Relaxed crystal structures

Sr3AlAs3 (Cmce), relaxed in r2SCAN+rVV10:
{"group": "Cmce", "cell": {"a": 19.129, "b": 6.564, "c": 12.688}, "sites": [["Sr", "8f", 0, 0.174, 0.1512], ["Sr", "16g", 0.1769, 0.1877, 0.8687], ["Al", "8d", 0.4153, 0, 0], ["As", "8f", 0, 0.2096, 0.3976], ["As", "16g", 0.1586, 0.2042, 0.6201]]}

Na3AlAs2 (Ibam), relaxed in r2SCAN+rVV10:
{"group": "Ibam", "cell": {"a": 6.809, "b": 13.601, "c": 6.129}, "sites": [["Na", "8j", 0.3028, 0.1872, 0], ["Na", "4a", 0, 0, 0.25], ["Al", "4b", 0.5, 0, 0.25], ["As", "8j", 0.2028, 0.3952, 0]]}
